Relaxed structures: R-3m Y2C(0001) on P21/c ZrO2(110)

10 cells of Y2C(0001) on 3 of ZrO2(110), with [2-1-10] along [1-10]; the film is strained by +1.5% and +1.4% in the plane and −0.7% along its normal. The learned potential PET-MAD placed the film on the substrate, for up to three pairs of terminations. DFT then relaxed up to 6 Å on each side of the interface, with the rest of the substrate held and the rest of the film rigid, and the same atoms of each slab alone.

The interface (20 C, 120 O, 40 Y and 60 Zr atoms), relaxed in r2SCAN+rVV10:
240
Lattice="-0.8306 7.2795 0 -15.9546 0 0 0 0 40.96" pbc="T T F"
O -13.174 4.173 6.788
O -7.856 4.173 6.788
O -2.538 4.173 6.788
O -15.693 4.269 6.843
O -10.375 4.269 6.843
O -5.057 4.269 6.843
O -12.872 7.166 6.918
O -7.554 7.166 6.918
O -2.236 7.166 6.918
O -14.65 0.494 7.125
O -9.332 0.494 7.125
O -4.014 0.494 7.125
Zr -14.52 2.585 7.162
Zr -9.202 2.585 7.162
Zr -3.884 2.585 7.162
Zr -14.417 5.926 7.289
Zr -9.099 5.926 7.289
Zr -3.781 5.926 7.289
O -16.197 2.266 8.283
O -10.879 2.266 8.283
O -5.561 2.266 8.283
Zr -11.851 4.085 8.416
Zr -6.532 4.085 8.416
Zr -1.214 4.085 8.416
Zr -11.016 0.221 8.569
Zr -5.697 0.221 8.569
Zr -0.379 0.221 8.569
O -13.52 2.708 8.812
O -8.201 2.708 8.812
O -2.883 2.708 8.812
O -15.898 5.817 8.879
O -10.58 5.817 8.879
O -5.261 5.817 8.879
O -13.26 5.721 8.995
O -7.942 5.721 8.995
O -2.624 5.721 8.995
O -12.216 0.65 10.343
O -6.898 0.65 10.343
O -1.58 0.65 10.343
O -14.869 0.74 10.424
O -9.55 0.74 10.424
O -4.232 0.74 10.424
O -11.858 3.644 10.513
O -6.539 3.644 10.513
O -1.221 3.644 10.513
Zr -14.511 6.253 10.654
Zr -9.193 6.253 10.654
Zr -3.875 6.253 10.654
Zr -13.584 2.401 10.858
Zr -8.265 2.401 10.858
Zr -2.947 2.401 10.858
O -14.517 4.216 11.097
O -9.199 4.216 11.097
O -3.881 4.216 11.097
O -16.26 5.966 11.826
O -10.942 5.966 11.826
O -5.623 5.966 11.826
Zr -10.996 0.512 12.135
Zr -5.677 0.512 12.135
Zr -0.359 0.512 12.135
Zr -16.259 3.964 12.328
Zr -10.941 3.964 12.328
Zr -5.623 3.964 12.328
O -13.601 6.591 12.434
O -8.283 6.591 12.434
O -2.964 6.591 12.434
O -15.027 2.185 12.542
O -9.709 2.185 12.542
O -4.391 2.185 12.542
O -12.368 2.24 12.595
O -7.05 2.24 12.595
O -1.732 2.24 12.595
O -12.227 4.419 13.989
O -6.909 4.419 13.989
O -1.591 4.419 13.989
O -14.886 4.474 14.042
O -9.568 4.474 14.042
O -4.25 4.474 14.042
O -10.995 0.068 14.15
O -5.677 0.068 14.15
O -0.358 0.068 14.15
Zr -13.655 2.695 14.257
Zr -8.336 2.695 14.257
Zr -3.018 2.695 14.257
Zr -13.6 6.147 14.449
Zr -8.282 6.147 14.449
Zr -2.963 6.147 14.449
O -13.654 0.693 14.758
O -8.335 0.693 14.758
O -3.017 0.693 14.758
O -15.429 2.43 15.464
O -10.111 2.43 15.464
O -4.793 2.43 15.464
Zr -16.314 4.255 15.773
Zr -10.996 4.255 15.773
Zr -5.677 4.255 15.773
Zr -15.428 0.428 15.966
Zr -10.11 0.428 15.966
Zr -4.792 0.428 15.966
O -12.77 3.055 16.072
O -7.452 3.055 16.072
O -2.134 3.055 16.072
O -15.027 5.928 16.181
O -9.709 5.928 16.181
O -4.391 5.928 16.181
O -12.368 5.983 16.234
O -7.05 5.983 16.234
O -1.732 5.983 16.234
O -11.397 0.883 17.627
O -6.079 0.883 17.627
O -0.76 0.883 17.627
O -14.056 0.938 17.68
O -8.738 0.938 17.68
O -3.419 0.938 17.68
O -16.313 3.811 17.788
O -10.995 3.811 17.788
O -5.677 3.811 17.788
Zr -13.655 6.438 17.895
Zr -8.336 6.438 17.895
Zr -3.018 6.438 17.895
Zr -12.769 2.611 18.087
Zr -7.451 2.611 18.087
Zr -2.133 2.611 18.087
O -13.654 4.436 18.396
O -8.335 4.436 18.396
O -3.017 4.436 18.396
O -15.435 6.19 19.105
O -10.109 6.16 19.106
O -4.819 6.155 19.065
Zr -15.504 0.746 19.364
Zr -10.155 0.723 19.37
Zr -4.85 0.728 19.369
Zr -10.063 4.136 19.572
Zr -4.771 4.149 19.587
Zr -15.404 4.171 19.58
O -12.748 6.775 19.698
O -7.511 6.811 19.734
O -2.183 6.827 19.729
O -8.844 2.347 19.829
O -14.185 2.395 19.844
O -3.546 2.379 19.849
O -6.209 2.425 19.892
O -11.522 2.48 19.861
O -0.894 2.503 19.901
O -11.327 4.623 21.244
O -6.068 4.594 21.232
O -0.74 4.718 21.233
O -4.867 0.259 21.324
O -8.657 4.499 21.333
O -13.961 4.696 21.265
O -3.368 4.668 21.314
O -15.584 0.379 21.356
O -10.226 0.446 21.389
Zr -12.686 2.996 21.61
Zr -7.354 2.851 21.707
Zr -2.078 2.995 21.675
Zr -7.437 6.301 21.746
Zr -12.663 6.397 21.738
Zr -2.092 6.389 21.799
O -12.743 0.99 21.936
O -2.058 0.997 22.159
O -7.128 0.896 22.494
Zr -10.03 4.396 22.915
Zr -4.803 4.549 22.948
Zr -15.391 4.642 22.91
Zr -9.069 0.308 23.009
Zr -3.917 0.583 23.011
Zr -14.479 0.696 22.954
O -14.37 2.796 23.01
O -9.051 2.563 23.108
O -3.799 2.698 23.086
O -14.107 6.266 23.334
O -11.35 6.122 23.408
O -11.72 3.259 23.534
O -6.446 3.344 23.454
O -1.156 3.461 23.465
O -3.512 6.172 23.473
O -6.097 6.208 23.551
O -0.747 6.342 23.557
O -8.82 5.768 24.013
Y -6.859 0.245 25.392
Y -10.447 1.986 25.387
Y -13.745 3.128 25.378
Y -7.447 4.096 25.362
Y -1.236 4.696 25.502
Y -0.723 1.026 25.551
Y -4.188 2.593 25.552
Y -10.817 5.598 25.626
Y -14.259 6.718 25.622
Y -4.567 6.2 25.665
C -9.572 3.773 26.709
C -9.125 0.168 26.808
C -12.46 1.551 26.786
C -6.218 2.302 26.819
C -2.795 0.839 26.868
C -15.895 2.928 26.857
C -3.246 4.468 26.928
C -12.885 5.195 26.895
C -6.665 5.954 26.894
C -16.317 6.607 26.941
Y -8.295 2.081 28.043
Y -14.603 1.297 28.149
Y -11.673 3.491 28.139
Y -15.039 4.848 28.148
Y -4.979 0.65 28.197
Y -1.993 2.755 28.192
Y -5.402 4.231 28.188
Y -8.721 5.727 28.17
Y -2.401 6.405 28.234
Y -12.065 7.205 28.151
Y -9.124 0.109 31.521
Y -2.825 0.837 31.521
Y -12.481 1.565 31.521
Y -6.182 2.293 31.521
Y -15.838 3.021 31.521
Y -9.539 3.749 31.521
Y -3.24 4.477 31.521
Y -12.896 5.205 31.521
Y -6.597 5.933 31.521
Y -16.253 6.661 31.521
C -4.928 0.594 32.9
C -14.584 1.322 32.9
C -8.286 2.05 32.9
C -1.987 2.778 32.9
C -11.643 3.506 32.9
C -5.344 4.234 32.9
C -14.999 4.962 32.9
C -8.701 5.69 32.9
C -2.402 6.418 32.9
C -12.058 7.146 32.9
Y -7.024 0.353 34.169
Y -0.726 1.081 34.169
Y -10.381 1.808 34.169
Y -4.083 2.536 34.169
Y -13.738 3.264 34.169
Y -7.44 3.992 34.169
Y -1.141 4.72 34.169
Y -10.797 5.448 34.169
Y -4.498 6.176 34.169
Y -14.154 6.904 34.169

The strained slab of R-3m Y2C(0001) alone (20 C and 40 Y atoms), relaxed in r2SCAN+rVV10:
60
Lattice="-0.8306 7.2795 0 -15.9546 0 0 0 0 22.4" pbc="T T F"
Y -7.023 0.354 6.949
Y -0.724 1.082 6.949
Y -10.38 1.81 6.949
Y -4.081 2.538 6.949
Y -13.737 3.266 6.949
Y -7.438 3.994 6.949
Y -1.14 4.721 6.949
Y -10.795 5.449 6.949
Y -4.497 6.177 6.949
Y -14.152 6.905 6.949
C -9.125 0.111 8.122
C -2.826 0.839 8.122
C -12.482 1.567 8.122
C -6.184 2.294 8.122
C -15.839 3.022 8.122
C -9.541 3.75 8.122
C -3.242 4.478 8.122
C -12.898 5.206 8.122
C -6.599 5.934 8.122
C -16.255 6.662 8.122
Y -4.926 0.598 9.584
Y -14.582 1.326 9.584
Y -8.283 2.054 9.584
Y -1.984 2.782 9.584
Y -11.64 3.51 9.584
Y -5.341 4.238 9.584
Y -14.997 4.966 9.584
Y -8.698 5.694 9.584
Y -2.4 6.422 9.584
Y -12.056 7.15 9.584
Y -9.133 0.128 12.879
Y -2.835 0.856 12.879
Y -12.49 1.584 12.879
Y -6.192 2.312 12.879
Y -15.847 3.04 12.879
Y -9.549 3.768 12.879
Y -3.25 4.496 12.879
Y -12.906 5.224 12.879
Y -6.607 5.952 12.879
Y -16.263 6.679 12.879
C -4.938 0.613 14.258
C -14.594 1.341 14.258
C -8.295 2.069 14.258
C -1.996 2.797 14.258
C -11.652 3.525 14.258
C -5.353 4.253 14.258
C -15.009 4.98 14.258
C -8.71 5.708 14.258
C -2.412 6.436 14.258
C -12.068 7.164 14.258
Y -7.034 0.371 15.527
Y -0.735 1.099 15.527
Y -10.391 1.827 15.527
Y -4.092 2.555 15.527
Y -13.748 3.283 15.527
Y -7.449 4.011 15.527
Y -1.151 4.739 15.527
Y -10.806 5.467 15.527
Y -4.508 6.195 15.527
Y -14.163 6.923 15.527
